Relaxed structures from a DFT study of CH3NCH adsorbed on Co/Si-terminated CoSi(100)

They can include metastable forms and reference structures, such as a clean host or a free molecule. Learned potentials proposed many of the starting structures, and made any amorphous part.

A slab (C2Co48H4NSi48), relaxed in rev-vdW-DF2 with the first 48 atoms held:
103
Lattice="12.4992 0 0 -3.1248 9.3744 0 0 0 25" pbc="T T F"
Co 0 2.219 6
Co 6.25 2.219 6
Co 3.125 5.344 6
Co 9.374 5.344 6
Co 0 8.469 6
Co 6.25 8.469 6
Si 0.983 0 6.055
Si 7.232 0 6.055
Si 4.107 3.125 6.055
Si 10.357 3.125 6.055
Si 0.983 6.25 6.055
Si 7.232 6.25 6.055
Si 4.687 0.58 6.874
Si 10.937 0.58 6.874
Co 2.468 1.562 6.929
Co 8.718 1.562 6.929
Si 1.562 3.704 6.874
Si 7.812 3.704 6.874
Co -0.657 4.687 6.929
Co 5.593 4.687 6.929
Si -1.562 6.829 6.874
Si 4.687 6.829 6.874
Co 2.468 7.812 6.929
Co 8.718 7.812 6.929
Co 4.687 2.468 8.21
Co 10.937 2.468 8.21
Co 1.562 5.593 8.21
Co 7.812 5.593 8.21
Co -1.562 8.718 8.21
Co 4.687 8.718 8.21
Si 0.58 1.562 8.264
Si 6.829 1.562 8.264
Si 3.704 4.687 8.264
Si 9.954 4.687 8.264
Si 0.58 7.812 8.264
Si 6.829 7.812 8.264
Co 5.344 0 9.139
Co 11.594 0 9.139
Si 3.125 0.983 9.084
Si 9.374 0.983 9.084
Co 2.219 3.125 9.139
Co 8.469 3.125 9.139
Si 0 4.107 9.084
Si 6.25 4.107 9.084
Co -0.906 6.25 9.139
Co 5.344 6.25 9.139
Si 3.125 7.232 9.084
Si 9.374 7.232 9.084
Co 0.008 2.218 10.423
Co 6.262 2.21 10.421
Co 3.146 5.349 10.433
Co 9.393 5.345 10.422
Co 0.006 8.464 10.419
Co 6.243 8.464 10.444
Si 0.979 0.002 10.489
Si 4.109 3.126 10.474
Si 10.357 3.129 10.492
Si 0.99 6.256 10.495
Si 7.236 6.25 10.495
Si 4.098 9.356 10.53
Si 4.68 0.575 11.294
Si 10.937 0.57 11.303
Co 2.476 1.543 11.3
Co 8.724 1.524 11.328
Si 1.565 3.696 11.304
Si 7.832 3.704 11.287
Co 5.626 4.646 11.293
Co -0.633 4.67 11.307
Si -1.556 6.823 11.302
Si 4.717 6.831 11.296
Co 8.734 7.788 11.31
Co 2.499 7.794 11.37
Co 4.716 2.501 12.587
Co 10.993 2.5 12.601
Co 1.604 5.606 12.613
Co 7.88 5.611 12.609
Co -1.522 8.752 12.604
Si 0.609 1.554 12.834
Si 6.835 1.644 12.799
Si 3.749 4.622 12.823
Si 0.595 7.833 12.787
Co 4.733 8.726 12.759
Si 10.009 4.684 12.86
Si 6.877 7.789 12.858
Co 2.199 3.075 13.425
Co 8.475 3.083 13.393
Co -0.897 6.219 13.405
Co 5.376 6.158 13.366
Co 8.469 9.329 13.404
Co 5.325 0.063 13.453
Si 3.194 0.967 13.476
Si 9.502 0.974 13.481
Si 0.086 4.085 13.476
Si 6.37 4.069 13.467
Si 3.239 6.972 13.466
Si 9.482 7.203 13.478
C 3.847 9.129 14.478
N 2.915 8.148 14.83
H 7.334 0.4 15.292
H 1.397 7.455 16.094
C 2.357 7.984 16.171
H 2.193 8.971 16.628
H 3.045 7.393 16.796

A slab (C2Co48H4NSi48), relaxed in rev-vdW-DF2 with the first 48 atoms held:
103
Lattice="12.4992 0 0 -3.1248 9.3744 0 0 0 25" pbc="T T F"
Co 0 2.219 6
Co 6.25 2.219 6
Co 3.125 5.344 6
Co 9.374 5.344 6
Co 0 8.469 6
Co 6.25 8.469 6
Si 0.983 0 6.055
Si 7.232 0 6.055
Si 4.107 3.125 6.055
Si 10.357 3.125 6.055
Si 0.983 6.25 6.055
Si 7.232 6.25 6.055
Si 4.687 0.58 6.874
Si 10.937 0.58 6.874
Co 2.468 1.562 6.929
Co 8.718 1.562 6.929
Si 1.562 3.704 6.874
Si 7.812 3.704 6.874
Co -0.657 4.687 6.929
Co 5.593 4.687 6.929
Si -1.562 6.829 6.874
Si 4.687 6.829 6.874
Co 2.468 7.812 6.929
Co 8.718 7.812 6.929
Co 4.687 2.468 8.21
Co 10.937 2.468 8.21
Co 1.562 5.593 8.21
Co 7.812 5.593 8.21
Co -1.562 8.718 8.21
Co 4.687 8.718 8.21
Si 0.58 1.562 8.264
Si 6.829 1.562 8.264
Si 3.704 4.687 8.264
Si 9.954 4.687 8.264
Si 0.58 7.812 8.264
Si 6.829 7.812 8.264
Co 5.344 0 9.139
Co 11.594 0 9.139
Si 3.125 0.983 9.084
Si 9.374 0.983 9.084
Co 2.219 3.125 9.139
Co 8.469 3.125 9.139
Si 0 4.107 9.084
Si 6.25 4.107 9.084
Co -0.906 6.25 9.139
Co 5.344 6.25 9.139
Si 3.125 7.232 9.084
Si 9.374 7.232 9.084
Co 0.011 2.218 10.426
Co 6.261 2.223 10.421
Co 9.39 5.344 10.428
Co 3.142 5.35 10.421
Co 0.009 8.466 10.427
Co 6.262 8.465 10.424
Si 4.108 3.131 10.492
Si 10.359 3.124 10.497
Si 0.985 6.25 10.499
Si 7.231 6.253 10.493
Si -2.145 9.373 10.495
Si 4.107 9.363 10.491
Si 4.685 0.582 11.288
Si 10.94 0.565 11.304
Co 2.479 1.543 11.304
Co 8.731 1.529 11.306
Si 1.57 3.704 11.301
Si 7.823 3.691 11.302
Co -0.63 4.665 11.313
Co 5.612 4.67 11.32
Si -1.554 6.821 11.308
Si 4.705 6.802 11.333
Co 2.472 7.79 11.315
Co 8.73 7.783 11.316
Co 4.739 2.498 12.605
Co 10.983 2.484 12.613
Co 1.633 5.628 12.624
Co 7.865 5.608 12.602
Co -1.518 8.741 12.613
Co 4.705 8.698 12.596
Si 3.746 4.685 12.839
Si 9.993 4.671 12.842
Si 0.611 1.548 12.852
Si 6.874 1.54 12.851
Si 0.61 7.805 12.865
Si 6.843 7.772 12.882
Co 2.217 3.084 13.399
Co 8.482 3.062 13.397
Co -0.907 6.198 13.415
Co 8.456 9.319 13.404
Co 2.198 9.368 13.375
Si 9.459 0.918 13.462
Si 3.215 0.962 13.458
Si 6.375 4.036 13.483
Si 0.106 4.078 13.468
Co 5.399 6.096 13.529
Si 9.471 7.196 13.474
Si 3.147 7.245 13.569
C 4.687 6.302 15.238
N 3.496 6.858 15.338
H 5.154 5.981 16.19
H 1.778 6.546 16.5
C 2.732 7.095 16.551
H 2.509 8.168 16.65
H 3.303 6.754 17.427

A slab (C2Co48H4NSi48), relaxed in rev-vdW-DF2 with the first 48 atoms held:
103
Lattice="12.4992 0 0 -3.1248 9.3744 0 0 0 25" pbc="T T F"
Co 0 2.219 6
Co 6.25 2.219 6
Co 3.125 5.344 6
Co 9.374 5.344 6
Co 0 8.469 6
Co 6.25 8.469 6
Si 0.983 0 6.055
Si 7.232 0 6.055
Si 4.107 3.125 6.055
Si 10.357 3.125 6.055
Si 0.983 6.25 6.055
Si 7.232 6.25 6.055
Si 4.687 0.58 6.874
Si 10.937 0.58 6.874
Co 2.468 1.562 6.929
Co 8.718 1.562 6.929
Si 1.562 3.704 6.874
Si 7.812 3.704 6.874
Co -0.657 4.687 6.929
Co 5.593 4.687 6.929
Si -1.562 6.829 6.874
Si 4.687 6.829 6.874
Co 2.468 7.812 6.929
Co 8.718 7.812 6.929
Co 4.687 2.468 8.21
Co 10.937 2.468 8.21
Co 1.562 5.593 8.21
Co 7.812 5.593 8.21
Co -1.562 8.718 8.21
Co 4.687 8.718 8.21
Si 0.58 1.562 8.264
Si 6.829 1.562 8.264
Si 3.704 4.687 8.264
Si 9.954 4.687 8.264
Si 0.58 7.812 8.264
Si 6.829 7.812 8.264
Co 5.344 0 9.139
Co 11.594 0 9.139
Si 3.125 0.983 9.084
Si 9.374 0.983 9.084
Co 2.219 3.125 9.139
Co 8.469 3.125 9.139
Si 0 4.107 9.084
Si 6.25 4.107 9.084
Co -0.906 6.25 9.139
Co 5.344 6.25 9.139
Si 3.125 7.232 9.084
Si 9.374 7.232 9.084
Co 0.008 2.216 10.422
Co 6.261 2.217 10.425
Co 3.133 5.343 10.426
Co 9.391 5.342 10.415
Co 0.016 8.467 10.425
Co 6.267 8.482 10.43
Si 7.236 0.009 10.497
Si 4.107 3.125 10.494
Si 10.35 3.118 10.512
Si 0.982 6.249 10.497
Si 7.234 6.247 10.482
Si -2.138 9.373 10.491
Si 4.696 0.575 11.302
Si 10.961 0.568 11.293
Co 2.486 1.537 11.31
Si 1.564 3.694 11.302
Si 7.817 3.704 11.293
Co -0.649 4.654 11.32
Co 5.599 4.676 11.3
Si -1.551 6.811 11.3
Si 4.691 6.826 11.303
Co 2.487 7.789 11.311
Co 8.738 7.771 11.302
Co 8.729 1.55 11.371
Co 4.738 2.503 12.616
Co 10.957 2.456 12.632
Co 1.608 5.61 12.613
Co 7.858 5.606 12.593
Co -1.503 8.732 12.601
Co 4.742 8.737 12.605
Si 0.609 1.549 12.846
Si 6.857 1.562 12.829
Si 3.734 4.678 12.846
Si 6.867 7.797 12.842
Si 9.979 4.645 12.894
Si 0.622 7.798 12.853
Co 2.213 3.073 13.403
Co -0.904 6.192 13.399
Co 5.332 6.214 13.422
Co 2.222 9.334 13.403
Co 8.518 9.294 13.371
Si 3.232 0.949 13.469
Co 8.397 3.115 13.547
Si 0.088 4.059 13.471
Si 6.314 4.109 13.466
Si 3.219 7.211 13.475
Si 9.488 7.169 13.455
Si 9.525 0.847 13.565
C 8.446 2.291 15.23
N 8.972 1.088 15.304
H 8.047 2.712 16.174
H 5.33 8.683 16.28
C 9.048 0.218 16.465
H 6.968 9.294 16.641
H 8.657 0.74 17.35

A slab (C2Co48H4NSi48), relaxed in rev-vdW-DF2 with the first 48 atoms held:
103
Lattice="12.4992 0 0 -3.1248 9.3744 0 0 0 25" pbc="T T F"
Co 0 2.219 6
Co 6.25 2.219 6
Co 3.125 5.344 6
Co 9.374 5.344 6
Co 0 8.469 6
Co 6.25 8.469 6
Si 0.983 0 6.055
Si 7.232 0 6.055
Si 4.107 3.125 6.055
Si 10.357 3.125 6.055
Si 0.983 6.25 6.055
Si 7.232 6.25 6.055
Si 4.687 0.58 6.874
Si 10.937 0.58 6.874
Co 2.468 1.562 6.929
Co 8.718 1.562 6.929
Si 1.562 3.704 6.874
Si 7.812 3.704 6.874
Co -0.657 4.687 6.929
Co 5.593 4.687 6.929
Si -1.562 6.829 6.874
Si 4.687 6.829 6.874
Co 2.468 7.812 6.929
Co 8.718 7.812 6.929
Co 4.687 2.468 8.21
Co 10.937 2.468 8.21
Co 1.562 5.593 8.21
Co 7.812 5.593 8.21
Co -1.562 8.718 8.21
Co 4.687 8.718 8.21
Si 0.58 1.562 8.264
Si 6.829 1.562 8.264
Si 3.704 4.687 8.264
Si 9.954 4.687 8.264
Si 0.58 7.812 8.264
Si 6.829 7.812 8.264
Co 5.344 0 9.139
Co 11.594 0 9.139
Si 3.125 0.983 9.084
Si 9.374 0.983 9.084
Co 2.219 3.125 9.139
Co 8.469 3.125 9.139
Si 0 4.107 9.084
Si 6.25 4.107 9.084
Co -0.906 6.25 9.139
Co 5.344 6.25 9.139
Si 3.125 7.232 9.084
Si 9.374 7.232 9.084
Co 0.012 2.223 10.421
Co 6.26 2.215 10.426
Co 3.144 5.344 10.424
Co 9.392 5.351 10.424
Co 0.009 8.46 10.424
Co 6.259 8.468 10.427
Si 4.111 3.122 10.495
Si 10.359 3.133 10.49
Si 0.984 6.25 10.486
Si 7.234 6.254 10.498
Si -2.143 9.361 10.489
Si 4.105 9.372 10.495
Si 4.689 0.561 11.304
Si 10.933 0.589 11.288
Co 2.482 1.527 11.301
Co 8.726 1.545 11.304
Si 1.581 3.691 11.295
Si 7.817 3.701 11.299
Co -0.632 4.672 11.325
Co 5.618 4.665 11.31
Si 4.696 6.822 11.307
Co 2.481 7.781 11.312
Co 8.717 7.795 11.319
Si -1.55 6.795 11.355
Co 4.73 2.478 12.612
Co 10.983 2.508 12.607
Co 1.631 5.606 12.593
Co 7.868 5.624 12.618
Co -1.552 8.699 12.595
Co 4.729 8.742 12.615
Si 0.624 1.544 12.842
Si 6.853 1.542 12.85
Si 3.75 4.668 12.845
Si 9.98 4.687 12.813
Si 0.585 7.759 12.853
Si 6.856 7.813 12.872
Co 11.558 0.019 13.377
Co 2.24 3.059 13.39
Co 8.456 3.084 13.403
Co 5.341 6.2 13.412
Co 2.197 9.31 13.408
Si 3.2 0.91 13.459
Si 9.456 0.97 13.459
Si 0.144 4.024 13.467
Si 6.346 4.074 13.466
Co -0.828 6.071 13.532
Si 3.223 7.191 13.47
Si 9.339 7.271 13.579
N -1.468 6.358 15.32
C 9.852 6.897 15.369
H 9.37 7.119 16.336
C -0.727 6.018 16.529
H 0.262 6.499 16.489
H -0.568 4.929 16.56
H -1.267 6.345 17.431

A slab (C2Co48H4NSi48), relaxed in rev-vdW-DF2 with the first 48 atoms held:
103
Lattice="12.4992 0 0 -3.1248 9.3744 0 0 0 25" pbc="T T F"
Co 0 2.219 6
Co 6.25 2.219 6
Co 3.125 5.344 6
Co 9.374 5.344 6
Co 0 8.469 6
Co 6.25 8.469 6
Si 0.983 0 6.055
Si 7.232 0 6.055
Si 4.107 3.125 6.055
Si 10.357 3.125 6.055
Si 0.983 6.25 6.055
Si 7.232 6.25 6.055
Si 4.687 0.58 6.874
Si 10.937 0.58 6.874
Co 2.468 1.562 6.929
Co 8.718 1.562 6.929
Si 1.562 3.704 6.874
Si 7.812 3.704 6.874
Co -0.657 4.687 6.929
Co 5.593 4.687 6.929
Si -1.562 6.829 6.874
Si 4.687 6.829 6.874
Co 2.468 7.812 6.929
Co 8.718 7.812 6.929
Co 4.687 2.468 8.21
Co 10.937 2.468 8.21
Co 1.562 5.593 8.21
Co 7.812 5.593 8.21
Co -1.562 8.718 8.21
Co 4.687 8.718 8.21
Si 0.58 1.562 8.264
Si 6.829 1.562 8.264
Si 3.704 4.687 8.264
Si 9.954 4.687 8.264
Si 0.58 7.812 8.264
Si 6.829 7.812 8.264
Co 5.344 0 9.139
Co 11.594 0 9.139
Si 3.125 0.983 9.084
Si 9.374 0.983 9.084
Co 2.219 3.125 9.139
Co 8.469 3.125 9.139
Si 0 4.107 9.084
Si 6.25 4.107 9.084
Co -0.906 6.25 9.139
Co 5.344 6.25 9.139
Si 3.125 7.232 9.084
Si 9.374 7.232 9.084
Co 0.01 2.216 10.428
Co 6.261 2.214 10.425
Co 9.388 5.341 10.425
Co 3.144 5.357 10.428
Co 0.01 8.466 10.421
Co 6.267 8.464 10.417
Si 0.982 0 10.492
Si 4.109 3.124 10.486
Si 10.357 3.122 10.495
Si 7.235 6.247 10.493
Si 0.99 6.255 10.495
Si 4.103 9.367 10.493
Si 4.697 0.572 11.322
Si 10.942 0.567 11.305
Co 2.478 1.546 11.305
Co 8.734 1.528 11.306
Si 1.567 3.7 11.301
Si 7.822 3.689 11.3
Co -0.641 4.666 11.308
Co 5.613 4.654 11.311
Si -1.558 6.821 11.301
Si 4.709 6.812 11.301
Co 8.737 7.784 11.312
Co 2.485 7.801 11.379
Co 4.725 2.496 12.603
Co 10.977 2.484 12.615
Co 1.616 5.601 12.6
Co 7.869 5.607 12.606
Co -1.512 8.75 12.613
Co 4.724 8.711 12.589
Si 6.845 1.531 12.818
Si 0.605 1.553 12.846
Si 9.99 4.665 12.849
Si 0.597 7.799 12.779
Si 6.857 7.798 12.843
Si 3.734 4.678 12.853
Co 2.204 3.084 13.417
Co 8.457 3.059 13.402
Co -0.908 6.207 13.406
Co 5.379 6.18 13.396
Co 8.462 9.32 13.409
Si 9.455 0.927 13.467
Si 3.192 0.979 13.46
Si 0.091 4.083 13.467
Si 6.354 4.053 13.468
Si 9.478 7.195 13.47
Co 2.174 9.346 13.527
Si 3.269 7.135 13.588
C 2.399 7.946 15.079
N 2.72 9.193 15.402
H 1.563 7.433 15.601
H 5.215 1.552 16.39
C 5.221 0.465 16.544
H 4.183 0.113 16.704
H 5.81 0.249 17.45
